Relaxed crystal structures

Sr3Sn2O7 (Cmcm), relaxed in r2SCAN+rVV10:
{"group": "Cmcm", "cell": {"a": 20.483, "b": 5.781, "c": 5.702}, "sites": [["Sr", "4c", 0, 0.2472, 0.25], ["Sr", "8g", 0.1867, 0.2391, 0.25], ["Sn", "8g", 0.0985, 0.749, 0.25], ["O", "4c", 0, 0.6838, 0.25], ["O", "8e", 0.0842, 0, 0], ["O", "8e", 0.3899, 0, 0], ["O", "8g", 0.1972, 0.8032, 0.25]]}
